Relaxed structures from a DFT study of Mo on Zr's site in free-standing monolayer 1T-ZrS2

They can include metastable forms and reference structures, such as a clean host or a free molecule. Learned potentials proposed many of the starting structures, and made any amorphous part.

A slab (MoS72Zr35, charge +1, net moment 1 μB), relaxed in rev-vdW-DF2:
108
Lattice="21.9866 0 0 -10.9933 19.041 0 0 0 19" pbc="T T F"
S 5.515 1.069 8.032
S 16.475 1.101 8.006
S -0.035 4.212 8.043
S 3.683 4.243 8.033
S 1.827 13.749 8.038
S 5.511 13.734 8.031
S 9.19 13.718 8.006
S -7.362 16.906 8.041
S 3.656 16.947 8.031
S 7.346 16.936 7.988
S 1.726 0.996 8.062
S 20.307 0.96 8.111
S 9.161 1.066 8.077
S 12.837 1.075 8.077
S 7.34 4.238 8.08
S 11.003 4.24 8.106
S 14.663 4.232 8.104
S 18.334 4.202 8.086
S -1.825 7.391 8.073
S 1.832 7.386 8.069
S 5.503 7.4 8.079
S 9.174 7.409 8.106
S 12.826 7.405 8.108
S 16.489 7.397 8.091
S -3.668 10.576 8.075
S -0.005 10.57 8.06
S 3.669 10.565 8.056
S 7.35 10.579 8.077
S 10.997 10.582 8.103
S 14.651 10.581 8.09
S -5.505 13.765 8.071
S -1.841 13.751 8.06
S 12.806 13.776 8.083
S -3.681 16.934 8.067
S -0.009 16.936 8.054
S 10.983 17.109 8.11
Zr 18.231 0.051 9.348
Zr 9.159 15.765 9.348
Zr 3.627 0.041 9.385
Zr 1.848 3.119 9.383
Zr 5.491 15.864 9.437
Zr 10.968 0.004 9.512
Zr -1.808 3.133 9.53
Zr 5.499 3.175 9.518
Zr 9.16 3.174 9.54
Zr -3.642 6.34 9.511
Zr 0.014 6.322 9.531
Zr 3.647 6.331 9.54
Zr 7.328 6.346 9.54
Zr -5.488 9.526 9.533
Zr -1.832 9.511 9.523
Zr 1.825 9.514 9.505
Zr 5.487 9.496 9.513
Zr -7.323 12.716 9.51
Zr -3.673 12.699 9.522
Zr -0.012 12.687 9.508
Zr 3.651 12.692 9.482
Zr 7.3 12.657 9.525
Zr -9.184 15.908 9.524
Zr -5.511 15.892 9.53
Zr -1.841 15.865 9.504
Zr 1.824 15.857 9.481
Zr -3.686 19.034 9.538
Zr 3.618 19.034 9.525
Zr 12.824 3.18 9.564
Zr 16.489 3.214 9.562
Zr 10.989 6.344 9.572
Zr 14.659 6.359 9.552
Zr 9.166 9.516 9.565
Zr 12.836 9.516 9.551
Zr 11.027 12.674 9.561
Mo 10.796 18.929 9.742
S 0.046 2.003 10.925
S 18.337 2.043 10.94
S 3.638 2.101 10.91
S 1.832 5.226 10.94
S 1.84 11.64 10.949
S 0.007 14.815 10.948
S 3.688 14.824 10.92
S 7.37 14.87 10.899
S 10.939 14.86 10.938
S -5.551 18.014 10.94
S 5.57 17.989 10.899
S -9.237 18.079 10.922
S 7.313 2.114 10.976
S 10.991 2.102 10.989
S 14.674 2.094 10.984
S -1.82 5.243 10.975
S 5.488 5.276 10.977
S 9.155 5.285 11.003
S 12.837 5.289 11.012
S 16.514 5.286 10.999
S 0.006 8.449 10.966
S -3.655 8.45 10.976
S 3.663 8.466 10.97
S 7.316 8.467 10.99
S 10.999 8.473 11.012
S 14.669 8.47 11.001
S -1.83 11.638 10.966
S -5.503 11.651 10.975
S 5.494 11.658 10.961
S 9.151 11.662 10.984
S 12.836 11.659 10.998
S -7.364 14.845 10.972
S -3.674 14.822 10.965
S -1.831 17.98 10.968
S 1.849 17.97 10.961
S 9.199 18.005 10.995

A slab (MoS72Zr35, net moment 2 μB), relaxed in rev-vdW-DF2:
108
Lattice="21.9866 0 0 -10.9933 19.041 0 0 0 19" pbc="T T F"
S -3.664 10.573 8.044
S 0 10.568 8.044
S 3.663 10.573 8.044
S 7.331 10.581 8.046
S 10.993 10.588 8.044
S 14.657 10.581 8.047
S -5.501 13.759 8.034
S -1.837 13.75 8.036
S 1.836 13.751 8.036
S 5.501 13.759 8.033
S 9.167 13.769 8.021
S 12.82 13.769 8.021
S -3.674 16.935 8.042
S 0 16.932 8.04
S 3.673 16.934 8.04
S -7.333 16.957 8.02
S 7.333 16.956 8.017
S 10.994 17.025 8.001
S 1.734 1.013 8.079
S 20.254 1.012 8.076
S 5.461 1.056 8.055
S 9.151 1.06 8.054
S 12.834 1.06 8.053
S 16.524 1.057 8.052
S 0.002 4.176 8.084
S 3.631 4.201 8.083
S 7.318 4.223 8.063
S 10.993 4.229 8.064
S 14.668 4.224 8.062
S 18.355 4.203 8.08
S -1.824 7.382 8.058
S 1.824 7.382 8.058
S 5.488 7.394 8.058
S 9.16 7.404 8.056
S 12.827 7.404 8.056
S 16.498 7.395 8.058
Zr -9.197 15.927 9.431
Zr 9.196 15.926 9.432
Mo 0.003 -0.001 9.501
Zr 3.643 0.001 9.502
Zr 7.322 0 9.502
Zr 10.994 0 9.499
Zr 14.666 0.001 9.499
Zr 18.346 0 9.498
Zr 5.478 3.175 9.512
Zr 9.155 3.175 9.515
Zr 12.831 3.175 9.515
Zr 16.508 3.175 9.509
Zr -3.652 6.323 9.511
Zr 0 6.322 9.52
Zr 3.652 6.324 9.511
Zr 7.324 6.35 9.505
Zr 14.664 6.35 9.505
Zr 10.994 6.351 9.511
Zr -5.497 9.52 9.499
Zr -1.834 9.509 9.5
Zr 1.833 9.51 9.499
Zr 5.497 9.521 9.498
Zr 9.16 9.531 9.498
Zr 12.827 9.532 9.497
Zr -7.342 12.717 9.487
Zr -3.67 12.691 9.493
Zr 0 12.69 9.485
Zr 3.67 12.692 9.492
Zr 7.341 12.716 9.486
Zr 10.993 12.72 9.479
Zr -5.514 15.866 9.488
Zr -1.838 15.866 9.483
Zr 1.838 15.866 9.483
Zr 5.514 15.868 9.486
Zr -1.796 3.113 9.566
Zr 1.796 3.115 9.572
S -5.505 11.647 10.94
S -1.833 11.637 10.941
S 1.833 11.637 10.94
S 5.505 11.647 10.939
S 9.169 11.659 10.94
S 12.818 11.658 10.94
S -7.362 14.839 10.917
S -3.675 14.817 10.936
S 0 14.812 10.933
S 3.675 14.817 10.935
S 7.362 14.839 10.916
S 10.993 14.863 10.915
S -9.26 18.027 10.925
S -5.531 17.984 10.948
S -1.841 17.98 10.945
S 1.841 17.981 10.944
S 5.531 17.984 10.945
S 9.258 18.028 10.922
S -0.001 2.018 10.999
S 3.661 2.084 10.983
S 7.321 2.107 10.959
S 10.993 2.109 10.958
S 14.667 2.107 10.957
S 18.326 2.085 10.978
S -1.827 5.271 10.976
S 1.827 5.273 10.979
S 5.493 5.283 10.965
S 9.157 5.291 10.961
S 12.829 5.291 10.961
S 16.494 5.282 10.964
S -3.663 8.46 10.951
S 0 8.454 10.953
S 3.663 8.46 10.951
S 7.329 8.468 10.953
S 10.993 8.473 10.953
S 14.657 8.468 10.953

A slab (MoS72Zr35, charge -1, net moment 3 μB), relaxed in rev-vdW-DF2:
108
Lattice="21.9866 0 0 -10.9933 19.041 0 0 0 19" pbc="T T F"
S 1.764 1.019 8.025
S 5.47 1.044 8.044
S 9.154 1.05 8.047
S 12.833 1.05 8.048
S 16.516 1.044 8.045
S 20.222 1.019 8.025
S 0.001 4.211 8.043
S 3.639 4.216 8.045
S 7.32 4.227 8.036
S 10.993 4.228 8.038
S 14.666 4.226 8.034
S 18.348 4.216 8.044
S 5.486 7.403 8.048
S 9.158 7.408 8.038
S 12.828 7.407 8.038
S 16.501 7.403 8.046
S 7.325 10.588 8.048
S 10.993 10.589 8.036
S 14.661 10.589 8.047
S 9.163 13.781 8.046
S 12.824 13.782 8.046
S -7.347 16.936 8.044
S 7.348 16.936 8.044
S 10.994 17.003 8.025
S -1.821 7.397 8.058
S 1.821 7.397 8.058
S -3.659 10.582 8.056
S 0 10.577 8.063
S 3.66 10.581 8.057
S -5.499 13.765 8.058
S -1.834 13.753 8.063
S 1.834 13.753 8.064
S 5.498 13.766 8.058
S -3.677 16.92 8.057
S 0 16.92 8.057
S 3.677 16.921 8.058
Mo 0.001 -0.002 9.5
Zr 3.565 -0.001 9.5
Zr 7.291 0.001 9.5
Zr 10.993 0 9.5
Zr 14.695 0 9.501
Zr 18.419 0.003 9.498
Zr -1.785 3.089 9.498
Zr 1.781 3.09 9.499
Zr 5.466 3.155 9.472
Zr 9.151 3.167 9.486
Zr 12.834 3.166 9.487
Zr 16.516 3.159 9.47
Zr -3.645 6.315 9.499
Zr 0.001 6.315 9.526
Zr 3.647 6.315 9.501
Zr 7.318 6.342 9.486
Zr 10.993 6.347 9.486
Zr 14.669 6.344 9.485
Zr -5.496 9.521 9.499
Zr -1.834 9.509 9.515
Zr 1.834 9.509 9.514
Zr 5.497 9.521 9.501
Zr 9.159 9.532 9.487
Zr 12.828 9.533 9.486
Zr -7.347 12.728 9.502
Zr -3.675 12.699 9.515
Zr 0 12.694 9.515
Zr 3.675 12.699 9.516
Zr 7.348 12.727 9.499
Zr 10.992 12.726 9.475
Zr -5.526 15.885 9.525
Zr -1.842 15.875 9.514
Zr 1.841 15.875 9.516
Zr 5.525 15.885 9.525
Zr 12.775 15.95 9.5
Zr 9.208 15.953 9.502
S 7.316 2.121 10.942
S 10.993 2.122 10.944
S 14.672 2.122 10.942
S 5.495 5.275 10.942
S 9.159 5.288 10.938
S 12.828 5.289 10.937
S 16.491 5.275 10.941
S 7.334 8.46 10.945
S 10.994 8.465 10.938
S 14.654 8.46 10.943
S 9.172 11.645 10.943
S 12.815 11.644 10.943
S 0 2.039 10.973
S 3.647 2.105 10.955
S 18.34 2.106 10.953
S -1.831 5.259 10.953
S 1.831 5.26 10.955
S -3.668 8.452 10.952
S 0 8.452 10.965
S 3.668 8.453 10.953
S -5.507 11.638 10.953
S -1.835 11.634 10.963
S 1.836 11.634 10.963
S 5.508 11.639 10.953
S -7.354 14.826 10.955
S -3.673 14.815 10.964
S 0 14.814 10.963
S 3.674 14.816 10.965
S 7.355 14.827 10.954
S 10.994 14.831 10.956
S -9.228 18.022 10.975
S -5.523 17.997 10.954
S -1.84 17.992 10.953
S 1.839 17.992 10.954
S 5.524 17.998 10.954
S 9.228 18.022 10.973
